Relaxed point defects in Mg2GeO4 (Pnma)

Each is one defect in a periodic cell, named by the atoms that it adds and removes. Nearby atoms may have rearranged, and its site needn't be the most stable one. Unless it was free, the lattice is the bulk crystal's, which may come from another functional.

P in place of one Ge atom (Ge15Mg32O64P, charge +1), loosely relaxed in HSE06:
112
Lattice="0 -6.0233 -9.8262 0 6.0233 -9.8262 10.2929 -6.0233 0" pbc="T T T"
Ge 0.981 -1.523 -17.508
Mg 5.146 -3.017 -17.211
Ge 9.311 -4.515 -16.887
O 6.069 -1.485 -16.179
O 0.623 1.509 -16.073
O 8.595 -5.903 -16.044
O 8.594 -3.127 -16.044
O 5.765 -4.513 -15.879
O 3.453 -3.119 -15.898
O 0.976 -1.498 -15.761
O 3.516 0.272 -15.741
Ge 4.169 -4.511 -15.055
Mg 10.288 -6.022 -14.741
Mg 7.456 -4.513 -14.709
Mg 0.003 -3.009 -14.739
Mg 2.826 -1.532 -14.719
Ge 6.123 -1.512 -14.433
O 9.346 -4.515 -13.72
O 6.842 -6.134 -13.593
O 6.841 -2.894 -13.592
O 4.525 -1.509 -13.613
O 9.667 -7.527 -13.415
O 1.694 -2.889 -13.428
O 1.697 -0.126 -13.437
O 4.196 -4.513 -13.31
Ge 0.965 -1.504 -12.588
Mg 5.144 -6.013 -12.278
Mg 2.308 -4.515 -12.311
Mg 5.145 -3.016 -12.278
Mg 5.157 -0.014 -12.313
Mg 2.26 1.509 -12.334
Mg 7.985 -7.527 -12.248
Mg 7.985 -1.504 -12.249
Ge 9.299 -4.515 -11.977
O 6.092 -7.523 -11.267
O 6.092 -1.506 -11.267
O 0.606 1.508 -11.161
O 8.597 -9.152 -11.131
O 8.586 -5.902 -11.129
O 0.627 -4.515 -11.145
O 8.585 -3.129 -11.129
O 3.453 0.136 -11.054
O 8.598 0.122 -11.132
O 3.453 2.883 -11.053
O 3.447 -5.9 -10.967
O 3.448 -3.128 -10.966
O 5.758 1.509 -11.023
O 5.76 -4.515 -10.935
O 0.943 -1.501 -10.844
O 0.942 4.517 -10.845
Ge 4.169 1.509 -10.18
Ge 4.161 -4.515 -10.123
Mg 2.832 -7.541 -9.882
Mg 2.833 -1.487 -9.883
Mg 10.29 -9.029 -9.823
Mg 10.283 -6.017 -9.829
Mg 7.457 -4.513 -9.798
Mg 10.282 -3.013 -9.831
Mg 10.289 -0.001 -9.823
Mg 7.455 1.509 -9.816
Ge 6.123 -7.527 -9.526
Ge 6.123 -1.501 -9.525
O 9.351 -10.538 -8.803
O 9.334 -4.515 -8.803
O 6.837 -8.915 -8.686
O 4.518 -7.526 -8.709
O 6.828 -6.135 -8.669
O 6.824 -2.894 -8.668
O 4.517 -1.499 -8.709
O 6.838 -0.114 -8.685
O 9.674 -7.522 -8.488
O 1.714 -6.154 -8.504
O 1.717 -2.877 -8.503
O 9.674 -1.51 -8.488
O 1.7 -0.11 -8.539
O 1.701 3.125 -8.54
O 4.185 -4.515 -8.36
O 4.199 1.51 -8.435
Ge 0.982 -1.485 -7.681
Mg 5.159 -6.039 -7.41
Mg 2.254 -4.517 -7.444
Mg 5.148 -2.984 -7.41
Mg 5.148 0.015 -7.385
Mg 2.306 1.508 -7.418
Mg 7.984 -7.531 -7.336
Mg 7.983 -1.5 -7.335
Ge 9.301 -4.514 -7.06
O 6.07 -1.519 -6.354
O 0.61 1.509 -6.252
O 8.569 -5.892 -6.211
O 8.568 -3.137 -6.21
O 3.452 0.119 -6.071
O 5.626 -4.519 -5.928
O 3.526 -3.272 -5.918
O 0.975 -1.507 -5.935
P 4.198 -4.514 -5.292
Mg 10.288 -9.03 -4.915
Mg 2.825 -1.467 -4.892
Mg 0.002 0.004 -4.913
Mg 7.483 -4.514 -4.836
Ge 6.122 -1.491 -4.607
O 9.355 -4.515 -3.885
O 6.837 -6.142 -3.769
O 4.227 -4.511 -3.762
O 6.834 -2.887 -3.771
O 4.524 -1.492 -3.786
O 9.667 -7.526 -3.589
O 1.698 -2.882 -3.611
O 1.694 -0.118 -3.602
Ge 0.965 -1.503 -2.762
Mg 5.154 -2.991 -2.489
Ge 9.326 -4.515 -2.14

P in place of one Ge atom (Ge15Mg32O64P, atomic moments summing to 0.7 μB), loosely relaxed in HSE06:
112
Lattice="0 -6.0233 -9.8262 0 6.0233 -9.8262 10.2929 -6.0233 0" pbc="T T T"
Mg 0.002 0 -19.641
Ge 0.992 -1.523 -17.504
Mg 5.115 -3.008 -17.229
Ge 9.302 -4.523 -16.879
O 5.949 -1.479 -16.298
O 0.621 1.513 -16.07
O 8.608 -5.919 -16.036
O 8.582 -3.136 -16.039
O 5.766 -4.513 -15.876
O 3.416 -3.148 -15.914
O 1.001 -1.497 -15.759
O 3.483 0.299 -15.755
Ge 4.169 -4.51 -15.058
Mg 7.448 -4.491 -14.662
Mg 0.026 -3.008 -14.739
Mg 10.273 -3.002 -14.739
Mg 2.914 -1.535 -14.712
Mg 0.016 0 -14.739
Ge 6.349 -1.527 -14.487
O 9.373 -4.52 -13.714
O 4.647 -1.52 -13.678
O 6.85 -6.142 -13.592
O 9.684 -7.528 -13.415
O 6.87 -2.989 -13.431
O 1.718 -2.886 -13.425
O 1.721 -0.128 -13.433
O 4.185 -4.522 -13.314
Ge 0.982 -1.504 -12.589
Mg 5.174 -0.04 -12.356
Mg 7.989 -7.525 -12.257
Mg 5.156 -6.002 -12.283
Mg 2.312 -4.516 -12.312
Mg 5.17 -2.999 -12.321
Mg 2.264 1.51 -12.337
Mg 7.959 -1.505 -12.222
Ge 9.294 -4.497 -11.972
O 6.096 -7.525 -11.286
O 6.074 -1.504 -11.234
O 0.608 1.507 -11.16
O 8.594 -9.157 -11.137
O 8.582 -5.892 -11.136
O 0.628 -4.513 -11.143
O 8.61 -3.116 -11.091
O 3.447 0.124 -11.058
O 8.617 0.114 -11.098
O 3.444 2.868 -11.07
O 3.435 -5.886 -10.982
O 3.439 -3.116 -10.971
O 5.757 1.507 -11.022
O 5.755 -4.515 -10.933
O 0.933 -1.501 -10.844
O 0.951 4.518 -10.844
Ge 4.169 1.498 -10.193
Ge 4.157 -4.503 -10.137
Mg 2.828 -7.542 -9.913
Mg 2.827 -1.486 -9.877
Mg 10.273 -9.029 -9.822
Mg 10.266 -6.015 -9.832
Mg 7.451 -4.507 -9.8
Mg 10.289 -3.014 -9.822
Mg 7.449 1.501 -9.816
Ge 6.118 -7.528 -9.541
Ge 6.11 -1.503 -9.504
O 9.35 -10.543 -8.797
O 4.491 -7.528 -8.78
O 9.333 -4.511 -8.796
O 6.825 -8.926 -8.716
O 6.813 -6.123 -8.703
O 6.821 -2.896 -8.652
O 4.505 -1.5 -8.686
O 6.834 -0.115 -8.669
O 9.644 -7.519 -8.483
O 1.716 -6.15 -8.502
O 1.695 -2.875 -8.5
O 9.681 -1.508 -8.48
O 1.683 -0.111 -8.536
O 1.701 3.123 -8.541
O 4.169 -4.501 -8.371
O 4.188 1.5 -8.444
Ge 0.952 -1.484 -7.682
Mg 5.116 -6.041 -7.443
Mg 2.25 -4.51 -7.436
Mg 5.148 -2.989 -7.398
Mg 5.146 0.018 -7.374
Mg 2.304 1.503 -7.412
Mg 7.913 -7.528 -7.299
Mg 7.987 -1.499 -7.327
Ge 9.295 -4.506 -7.052
O 6.071 -1.519 -6.351
O 8.553 -5.879 -6.204
O 8.584 -3.119 -6.202
O 0.609 1.503 -6.249
O 3.457 0.109 -6.069
O 5.618 -4.506 -5.928
O 3.521 -3.252 -5.922
O 0.961 -1.505 -5.935
P 4.188 -4.504 -5.303
Mg 10.278 -6.024 -4.911
Mg 2.823 -1.464 -4.893
Mg 7.477 -4.537 -4.792
Ge 6.124 -1.492 -4.607
O 9.379 -4.508 -3.879
O 4.211 -4.504 -3.775
O 6.841 -2.883 -3.772
O 4.526 -1.496 -3.788
O 9.66 -7.525 -3.576
O 6.862 -6.066 -3.638
O 1.695 -2.879 -3.614
O 1.691 -0.119 -3.605
Ge 0.961 -1.503 -2.763
Mg 5.164 -3.004 -2.494
Ge 9.322 -4.529 -2.134

P in place of one Ge atom (Ge15Mg32O64P, charge -1), relaxed in HSE06:
112
Lattice="0 -6.0233 -9.8262 0 6.0233 -9.8262 10.2929 -6.0233 0" pbc="T T T"
Ge 0.995 -1.523 -17.502
Mg 5.169 -2.986 -17.198
Ge 9.303 -4.515 -16.889
O 6.125 -1.487 -16.167
O 0.617 1.524 -16.087
O 8.605 -5.917 -16.039
O 8.55 -3.169 -16.019
O 5.773 -4.501 -15.874
O 3.49 -3.053 -15.883
O 0.976 -1.495 -15.757
O 3.605 0.187 -15.692
Ge 4.179 -4.456 -15.046
Mg 0.007 0.012 -14.755
Mg 10.287 -9.027 -14.743
Mg 7.462 -4.535 -14.706
Mg 10.261 -2.991 -14.734
Mg 2.863 -1.485 -14.723
Ge 6.141 -1.529 -14.424
O 9.36 -4.533 -13.689
O 6.806 -6.153 -13.598
O 6.865 -2.92 -13.585
O 4.555 -1.569 -13.582
O 9.652 -7.522 -13.434
O 1.689 -2.886 -13.437
O 1.693 -0.121 -13.45
O 4.208 -4.522 -13.301
Ge 0.951 -1.499 -12.61
Mg 7.966 -7.533 -12.256
Mg 5.117 -6.047 -12.281
Mg 2.307 -4.508 -12.313
Mg 5.186 -3.047 -12.27
Mg 5.189 -0.055 -12.287
Mg 2.31 1.487 -12.338
Mg 8.002 -1.53 -12.233
Ge 9.344 -4.56 -11.938
O 6.074 -7.543 -11.252
O 6.146 -1.533 -11.264
O 0.612 -4.527 -11.173
O 8.577 -9.163 -11.139
O 8.597 -5.936 -11.112
O 8.616 -3.162 -11.112
O 8.594 0.109 -11.12
O 0.649 1.479 -11.127
O 3.445 -5.907 -10.962
O 3.488 -3.142 -11.005
O 3.454 0.116 -11.04
O 5.778 1.475 -10.971
O 3.47 2.868 -11.023
O 5.773 -4.551 -10.931
O 0.925 -1.488 -10.881
O 0.966 4.512 -10.842
Ge 4.174 1.478 -10.163
Ge 4.168 -4.52 -10.12
Mg 2.853 -7.545 -9.857
Mg 2.813 -1.528 -9.921
Mg 10.238 -8.996 -9.807
Mg 0.029 -6.009 -9.817
Mg 7.47 -4.516 -9.778
Mg 7.458 1.498 -9.79
Mg 0.016 2.998 -9.822
Mg 0.064 -0.062 -9.693
Ge 6.135 -7.509 -9.502
Ge 6.164 -1.511 -9.518
O 9.314 -10.564 -8.804
O 9.366 -4.527 -8.786
O 1.621 -3.045 -8.794
O 4.539 -1.431 -8.809
O 6.854 -8.908 -8.685
O 4.536 -7.498 -8.684
O 6.863 -6.13 -8.658
O 6.841 -2.898 -8.661
O 6.866 -0.121 -8.661
O 1.73 -6.156 -8.49
O 9.688 -1.515 -8.488
O 1.801 -0.207 -8.517
O 1.712 3.11 -8.52
O 9.822 -7.571 -8.393
O 4.202 -4.52 -8.366
O 4.209 1.536 -8.419
Ge 1.332 -1.7 -7.592
Mg 2.281 -4.408 -7.463
Mg 4.84 -2.866 -7.356
Mg 5.107 0.024 -7.387
Mg 2.302 1.448 -7.411
Mg 8.103 -7.527 -7.334
Mg 5.184 -5.976 -7.314
Mg 7.961 -1.51 -7.336
Ge 9.299 -4.504 -7.044
O 2.921 -2.41 -6.806
O 6.016 -1.5 -6.358
O 8.512 -5.844 -6.198
O 8.58 -3.107 -6.21
O 0.606 1.529 -6.239
O 3.422 0.216 -6.056
O 5.582 -4.437 -5.898
O 0.765 -1.465 -5.906
P 4.107 -4.466 -5.179
Mg 2.771 -1.503 -5.036
Mg 10.252 -6.018 -4.909
Mg 7.42 -4.515 -4.861
Ge 6.08 -1.515 -4.613
O 9.325 -4.505 -3.887
O 6.877 -6.175 -3.757
O 6.837 -2.878 -3.76
O 4.48 -1.538 -3.807
O 4.335 -4.67 -3.611
O 1.697 -2.903 -3.603
O 1.688 -0.105 -3.598
O 9.666 -7.53 -3.539
Ge 0.991 -1.504 -2.767
Mg 5.154 -3.051 -2.488
Ge 9.31 -4.53 -2.142

As in place of one Ge atom (AsGe15Mg32O64, charge -1), loosely relaxed in r2SCAN:
112
Lattice="0 -6.0233 -9.8262 0 6.0233 -9.8262 10.2929 -6.0233 0" pbc="T T T"
Ge 0.984 -1.533 -17.503
Mg 5.164 -2.971 -17.196
Ge 9.306 -4.51 -16.893
O 6.118 -1.469 -16.177
O 0.63 1.523 -16.095
O 8.606 -5.914 -16.032
O 8.557 -3.159 -16.008
O 5.785 -4.486 -15.875
O 3.478 -3.055 -15.896
O 0.952 -1.502 -15.754
O 3.499 0.136 -15.839
Ge 4.184 -4.449 -15.047
Mg 2.851 -1.482 -14.752
Mg 0.008 0.011 -14.755
Mg 7.465 -4.528 -14.702
Mg 10.275 -2.999 -14.732
Ge 6.137 -1.51 -14.429
O 9.362 -4.534 -13.697
O 6.807 -6.147 -13.592
O 6.865 -2.907 -13.583
O 4.541 -1.552 -13.591
O 1.688 -2.892 -13.451
O 1.699 -0.111 -13.453
O 9.651 -7.519 -13.432
O 4.209 -4.522 -13.299
O 4.297 1.376 -13.245
Ge 0.96 -1.498 -12.607
Mg 7.969 -7.538 -12.252
Mg 5.122 -6.048 -12.291
Mg 2.305 -4.509 -12.324
Mg 5.185 -3.041 -12.283
Mg 5.19 -0.056 -12.256
Mg 2.33 1.481 -12.293
Mg 8.004 -1.537 -12.242
Ge 9.35 -4.57 -11.941
O 6.075 -7.538 -11.257
O 6.151 -1.538 -11.276
O 0.614 -4.535 -11.177
O 8.577 -9.162 -11.13
O 8.597 -5.946 -11.104
O 8.619 -3.163 -11.113
O 8.59 0.099 -11.118
O 0.655 1.465 -11.112
O 3.441 -5.913 -10.988
O 5.784 -4.551 -10.956
O 3.487 -3.133 -11.031
O 3.449 0.105 -10.996
O 3.466 2.881 -10.981
O 0.932 -1.496 -10.871
O 5.791 1.474 -10.929
O 0.958 4.504 -10.838
Ge 4.172 -4.519 -10.145
Ge 4.177 1.48 -10.129
Mg 2.849 -7.54 -9.854
Mg 2.828 -1.533 -9.92
Mg 10.256 -9.009 -9.812
Mg 0.013 -6.025 -9.827
Mg 7.471 -4.516 -9.785
Mg 7.465 1.513 -9.778
Mg 0.016 2.989 -9.825
Mg 0.073 -0.071 -9.685
Ge 6.136 -7.498 -9.501
Ge 6.177 -1.497 -9.526
O 9.326 -10.566 -8.814
O 9.367 -4.536 -8.797
O 1.655 -3.055 -8.793
O 4.549 -1.431 -8.802
O 6.865 -8.896 -8.668
O 4.531 -7.492 -8.682
O 6.869 -6.115 -8.654
O 6.845 -2.898 -8.66
O 6.883 -0.11 -8.652
O 1.715 -6.174 -8.53
O 9.672 -1.526 -8.498
O 1.82 -0.225 -8.505
O 1.703 3.093 -8.521
O 9.832 -7.593 -8.389
O 4.204 -4.518 -8.395
O 4.215 1.539 -8.382
Ge 1.339 -1.722 -7.582
Mg 2.284 -4.484 -7.513
Mg 4.921 -2.885 -7.399
Mg 5.125 0.027 -7.382
Mg 2.303 1.448 -7.405
Mg 8.095 -7.529 -7.337
Mg 5.161 -5.956 -7.309
Mg 7.967 -1.504 -7.332
Ge 9.297 -4.511 -7.049
O 2.977 -2.467 -6.769
O 6.044 -1.482 -6.368
O 8.507 -5.854 -6.194
O 8.575 -3.108 -6.209
O 0.607 1.522 -6.233
O 3.43 0.212 -6.063
O 5.574 -4.358 -5.973
O 0.8 -1.469 -5.893
As 3.938 -4.372 -5.132
Mg 2.768 -1.434 -5.033
Mg 10.236 -6.025 -4.916
Mg 7.387 -4.5 -4.883
Mg 10.277 -3.007 -4.914
Ge 6.088 -1.519 -4.619
O 9.317 -4.509 -3.9
O 6.867 -6.149 -3.755
O 4.476 -1.554 -3.817
O 6.845 -2.88 -3.747
O 9.663 -7.529 -3.553
O 1.697 -2.917 -3.596
O 1.699 -0.111 -3.613
Ge 0.991 -1.509 -2.766
Mg 5.16 -3.053 -2.452
Ge 9.302 -4.533 -2.151

As in place of one Ge atom (AsGe15Mg32O64, atomic moments summing to 0.8 μB), loosely relaxed in r2SCAN:
112
Lattice="0 -6.0233 -9.8262 0 6.0233 -9.8262 10.2929 -6.0233 0" pbc="T T T"
Ge 0.978 -1.509 -17.509
Mg 5.147 -3.009 -17.195
Ge 9.317 -4.519 -16.889
O 6.094 -1.499 -16.178
O 0.637 1.503 -16.084
O 8.599 -5.91 -16.035
O 8.601 -3.128 -16.036
O 3.432 0.053 -16.011
O 5.779 -4.519 -15.872
O 3.449 -3.132 -15.9
O 0.936 -1.515 -15.76
Ge 4.175 -4.52 -15.05
Mg 2.832 -1.531 -14.783
Mg 7.463 -4.519 -14.705
Mg 0.013 0.001 -14.745
Ge 6.128 -1.504 -14.428
O 9.36 -4.519 -13.728
O 6.845 -6.134 -13.584
O 6.843 -2.904 -13.584
O 4.521 -1.5 -13.613
O 9.675 -7.52 -13.416
O 1.696 -2.902 -13.449
O 1.722 -0.121 -13.448
O 4.201 -4.519 -13.301
Ge 0.989 -1.505 -12.596
Mg 5.152 -6.024 -12.289
Mg 2.31 -4.52 -12.322
Mg 5.151 -3.014 -12.29
Mg 5.187 -0.011 -12.259
Mg 2.347 1.505 -12.314
Mg 7.994 -7.525 -12.249
Mg 7.994 -1.514 -12.249
Ge 9.331 -4.519 -11.978
O 6.108 -7.516 -11.259
O 6.107 -1.521 -11.26
O 0.628 -4.52 -11.157
O 0.645 1.504 -11.158
O 8.599 -9.149 -11.123
O 8.604 -5.907 -11.125
O 8.606 -3.131 -11.126
O 8.598 0.11 -11.122
O 3.453 -5.911 -10.993
O 5.783 -4.519 -10.968
O 3.454 -3.126 -10.993
O 3.461 0.112 -10.975
O 3.462 2.898 -10.975
O 5.796 1.504 -10.92
O 0.95 -1.503 -10.847
O 0.95 4.511 -10.847
Ge 4.179 -4.519 -10.149
Ge 4.18 1.504 -10.127
Mg 2.84 -7.532 -9.865
Mg 2.84 -1.506 -9.865
Mg 10.289 -9.031 -9.834
Mg 7.464 -4.519 -9.799
Mg 0.008 0.002 -9.827
Mg 10.289 -0.008 -9.834
Mg 7.467 1.504 -9.773
Mg 0.008 3.006 -9.827
Ge 6.131 -7.521 -9.509
Ge 6.131 -1.517 -9.51
O 9.349 -10.543 -8.813
O 9.349 -4.52 -8.81
O 6.857 -8.909 -8.657
O 4.523 -7.531 -8.698
O 6.84 -6.123 -8.657
O 6.839 -2.915 -8.657
O 4.523 -1.506 -8.698
O 6.857 -0.129 -8.658
O 1.688 -6.146 -8.555
O 1.687 -2.894 -8.554
O 9.664 -7.523 -8.5
O 9.663 -1.515 -8.5
O 1.704 -0.116 -8.529
O 1.703 3.124 -8.528
O 4.206 -4.519 -8.401
O 4.205 1.504 -8.377
Ge 0.979 -1.506 -7.683
Mg 2.29 -4.52 -7.48
Mg 5.133 -6.023 -7.364
Mg 5.133 -3.015 -7.362
Mg 5.147 -0.005 -7.37
Mg 2.308 1.504 -7.401
Mg 7.982 -7.533 -7.332
Mg 7.981 -1.505 -7.333
Ge 9.296 -4.519 -7.059
O 6.093 -1.515 -6.351
O 8.557 -5.901 -6.208
O 3.434 -3.069 -6.18
O 8.557 -3.137 -6.208
O 0.609 1.504 -6.241
O 3.448 0.117 -6.074
O 5.578 -4.521 -5.92
O 0.937 -1.5 -5.934
As 3.923 -4.52 -5.184
Mg 2.832 -1.484 -4.955
Mg 10.274 -6.025 -4.912
Mg 7.408 -4.519 -4.856
Mg 0.013 -3.016 -4.919
Mg 10.274 -3.014 -4.911
Ge 6.127 -1.51 -4.601
O 9.334 -4.52 -3.897
O 4.521 -1.513 -3.785
O 6.875 -6.159 -3.741
O 6.874 -2.88 -3.741
O 9.675 -7.542 -3.59
O 1.721 -2.895 -3.622
O 1.698 -0.114 -3.623
O 4.321 -4.517 -3.4
Ge 0.988 -1.51 -2.77
Mg 5.188 -3.002 -2.432
Ge 9.313 -4.52 -2.148

As in place of one Ge atom (AsGe39Mg80O160, charge +1), loosely relaxed in r2SCAN:
280
Lattice="-10.2929 -6.0233 9.8262 10.2929 -6.0233 9.8262 0 6.0233 14.7394" pbc="T T T"
Mg -2.316 -1.506 2.492
O 0.97 -1.499 3.899
Mg -0.002 -3.01 4.914
Mg 2.82 -1.567 4.928
Mg -0.002 0 4.914
O -0.941 1.506 5.935
O -3.45 -2.897 6.074
O 1.699 -2.892 6.216
O -0.628 -1.499 6.236
O 1.709 -0.117 6.214
Ge 0.971 -1.501 7.065
Mg -5.151 -3.013 7.368
Mg 5.154 -3.019 7.372
Mg -2.316 -1.508 7.4
Ge -0.975 -4.515 7.679
Ge -0.997 1.505 7.685
O -4.203 -1.508 8.382
O 0.631 -4.515 8.499
O -1.699 -3.125 8.528
O -1.711 0.11 8.531
O 0.61 1.505 8.507
O 3.45 0.123 8.63
O -4.523 -4.519 8.707
O 5.778 -4.518 8.696
O 3.454 -3.122 8.662
O 0.945 -1.501 8.813
Ge -6.129 -4.519 9.52
Ge 4.17 -4.515 9.514
Mg 0.003 -6.022 9.823
Mg -2.828 -4.517 9.849
Mg 0.001 -3.013 9.826
Mg 2.836 -1.507 9.784
Mg -0.013 -0.002 9.831
Mg -0.013 3.011 9.833
Mg 7.461 -4.523 9.862
Ge -4.164 -1.498 10.128
O -0.952 -4.518 10.842
O -0.956 1.503 10.847
O 4.522 -1.503 10.946
O -3.456 -6.135 10.98
O 6.849 -6.139 10.988
O -3.458 -2.901 10.981
O 6.854 -2.901 10.989
O -5.772 -1.506 10.954
O -3.444 -0.118 10.99
O -8.582 -6.157 11.132
O 1.698 -6.136 11.121
O 1.7 -2.9 11.118
O 1.701 -0.116 11.114
O -0.628 -1.511 11.155
O -6.106 -4.519 11.286
O 4.202 -4.516 11.263
Ge 0.983 -1.507 11.967
Mg -5.132 -6.048 12.226
Mg -8.047 -4.518 12.175
Mg 2.314 -4.518 12.244
Mg -5.131 -2.99 12.227
Mg 2.308 1.502 12.243
Mg -2.304 -7.531 12.316
Mg 5.146 -6.022 12.283
Mg 5.146 -3.012 12.282
Mg -2.306 -1.504 12.319
Mg 5.148 -0.002 12.277
Ge -0.983 -4.517 12.591
Ge 9.314 -4.517 12.596
Ge -0.985 1.503 12.597
O -4.216 -7.508 13.296
O 6.091 -7.529 13.3
O -4.219 -1.528 13.298
O 6.095 -1.505 13.297
O -1.72 -5.899 13.446
O 8.602 -5.911 13.444
O -9.657 -4.516 13.408
O 0.622 -4.518 13.408
O -1.722 -3.137 13.446
O 8.603 -3.122 13.445
O -1.706 0.111 13.445
O 0.625 1.502 13.41
O -1.699 2.897 13.446
O -6.835 -5.867 13.642
O 3.446 -5.909 13.579
O -4.571 -4.517 13.65
O 5.777 -4.517 13.608
O -6.84 -3.17 13.643
O 3.447 -3.126 13.576
O 3.447 0.111 13.57
O 0.944 -7.529 13.719
O 0.944 -1.508 13.717
O 0.949 4.511 13.722
As -6.124 -4.518 14.403
Ge 4.169 -4.517 14.425
Ge 4.17 1.5 14.422
Mg 0.002 -9.035 14.741
Mg 2.835 -7.529 14.702
Mg 0.007 -6.024 14.737
Mg 0.006 -3.011 14.735
Mg 2.835 -1.508 14.7
Mg 0 -0.002 14.739
Mg 0 3.006 14.736
Mg -0.002 6.014 14.736
Mg -2.79 -4.517 14.81
Mg 7.455 -4.517 14.777
Mg -7.476 -1.444 14.756
Mg -2.832 1.513 14.776
Ge -4.164 -7.533 15.047
Ge 6.122 -7.529 15.05
Ge -4.166 -1.501 15.049
Ge 6.124 -1.505 15.047
O -0.936 -4.518 15.759
O -0.945 1.505 15.758
O -3.441 -8.917 15.896
O -5.77 -7.518 15.869
O 4.516 -7.53 15.871
O -3.464 -6.126 15.89
O 6.847 -6.139 15.897
O -3.465 -2.908 15.891
O 6.848 -2.895 15.896
O -5.773 -1.515 15.871
O 4.518 -1.504 15.866
O -3.445 -0.116 15.897
O -3.45 3.125 15.9
O 1.698 -8.921 16.041
O 1.699 -6.137 16.036
O -8.587 -2.894 16.043
O 1.697 -2.9 16.032
O 1.699 -0.117 16.033
O 1.704 3.115 16.034
O -0.627 -7.525 16.065
O -6.09 -4.517 16.09
O -0.63 -1.511 16.062
O -0.626 4.515 16.069
O 4.202 -4.515 16.175
O 4.203 1.506 16.172
Ge 0.979 -7.527 16.885
Ge 0.978 -1.508 16.882
Ge 0.977 4.498 16.888
Mg -2.299 -7.534 17.237
Mg -5.127 -6.048 17.21
Mg 5.146 -6.02 17.191
Mg -8.029 -4.518 17.186
Mg 2.316 -4.516 17.157
Mg -5.128 -2.986 17.211
Mg 5.147 -3.009 17.193
Mg -2.3 -1.497 17.237
Mg 7.975 -1.502 17.232
Mg -5.142 0.01 17.201
Mg 5.148 -0.002 17.19
Mg 2.315 1.496 17.157
Ge -0.973 -10.544 17.51
Ge -0.969 -4.515 17.51
Ge -0.973 1.512 17.507
O -4.188 -7.536 18.213
O -4.192 -1.496 18.214
O 6.091 -1.503 18.213
O 0.632 -10.543 18.333
O 0.634 -4.516 18.329
O 0.634 1.514 18.327
O -1.694 -9.152 18.357
O -1.698 -5.906 18.351
O -1.701 -3.126 18.35
O 8.584 -3.121 18.358
O -1.697 0.121 18.355
O -1.692 2.905 18.357
O 3.444 -9.147 18.507
O 3.449 -5.905 18.491
O -4.525 -4.517 18.491
O 5.776 -4.518 18.521
O -6.843 -3.135 18.459
O 3.447 -3.123 18.49
O -6.843 0.111 18.491
O 3.449 0.115 18.488
O -4.518 1.508 18.524
O 5.781 1.51 18.518
O 3.459 2.903 18.496
O 0.946 -7.526 18.636
O -9.349 -1.512 18.642
O 0.944 -1.504 18.631
Ge -6.126 -4.519 19.328
Ge 4.169 -4.513 19.339
Ge -6.125 1.503 19.343
Ge 4.176 1.502 19.338
Mg -0.002 -9.03 19.65
Mg 2.833 -7.514 19.612
Mg -7.459 -1.507 19.614
Mg 2.834 -1.505 19.615
Mg 0.001 -6.018 19.652
Mg -2.833 -4.516 19.68
Mg 7.452 -4.512 19.692
Mg 0.002 -3.008 19.653
Mg 0.003 0.004 19.651
Mg -2.833 1.511 19.688
Ge -4.161 -7.535 19.964
Ge -4.164 -1.497 19.965
Ge 6.123 -1.504 19.963
O -0.931 -10.542 20.673
O -0.946 -4.516 20.668
O -0.944 1.51 20.669
O -3.447 -6.135 20.802
O -3.45 -2.899 20.8
O 6.843 -2.896 20.813
O -5.774 -1.509 20.775
O 4.516 -1.503 20.782
O -3.447 -0.108 20.817
O 6.845 -0.112 20.812
O 1.701 -6.128 20.95
O -8.592 -2.901 20.944
O 1.698 -2.895 20.948
O 1.701 -0.11 20.947
O 1.71 -8.902 20.96
O -0.625 -7.527 20.982
O -0.627 -1.503 20.976
O 9.665 -1.507 20.983
O -8.592 -0.117 20.953
O -6.092 -4.52 21.076
O 4.202 -4.518 21.09
O -6.097 1.504 21.094
O 4.204 1.511 21.087
Ge 0.976 -7.512 21.803
Ge -9.313 -1.511 21.797
Ge 0.98 -1.502 21.795
Mg -2.312 -7.528 22.146
Mg 5.151 -6.015 22.106
Mg 2.314 -4.507 22.073
Mg -5.146 -3.016 22.1
Mg 5.147 -3.008 22.107
Mg -2.306 -1.503 22.141
Mg 7.979 -1.506 22.146
Mg -5.15 0 22.108
Mg 5.146 0 22.109
Mg 2.315 1.503 22.075
Ge -0.976 -4.515 22.418
O -4.2 -1.507 23.117
O 6.091 -1.505 23.128
O 0.629 -4.522 23.239
O -1.693 -5.911 23.266
O -1.7 -3.125 23.266
O -1.701 0.118 23.268
O 8.596 0.112 23.271
O 3.455 -5.913 23.412
O -4.516 -4.518 23.429
O 5.779 -4.522 23.433
O -6.843 -3.131 23.398
O 3.448 -3.125 23.404
O -6.847 0.109 23.418
O 3.446 0.119 23.403
O 0.946 -1.505 23.545
O 0.967 -7.533 23.554
Ge 4.174 -4.513 24.253
Mg -7.459 -1.523 24.523
Mg 2.835 -1.502 24.528
Mg -0.003 -9.034 24.568
Mg -0.005 -6.021 24.567
Mg -2.832 -4.521 24.597
Mg 0.001 -3.011 24.563
Ge -4.162 -1.513 24.864
Ge 6.124 -1.505 24.878
O -0.946 -4.515 25.584
O -3.446 -6.136 25.721
O -3.442 -2.895 25.724
O -5.77 -1.507 25.689
O 4.517 -1.505 25.696
O -0.63 -7.532 25.89
O 1.695 -6.142 25.872
O 1.699 -2.899 25.861
O -0.628 -1.502 25.891
O 4.2 -4.522 26.003
Ge 0.967 -7.533 26.721
Ge 0.981 -1.505 26.709
Mg 2.311 -4.513 26.99
Mg -5.139 -3.021 27.016
Mg 5.143 -3.009 27.023
Ge -0.978 -4.514 27.334
O -1.697 -5.908 28.182
O 0.627 -4.517 28.154
O -1.702 -3.123 28.183
O 3.444 -3.13 28.321
Mg 0 -6.023 29.483
Mg -2.83 -4.523 29.514
O -0.944 -4.516 30.5
Mg 2.308 -4.519 31.9
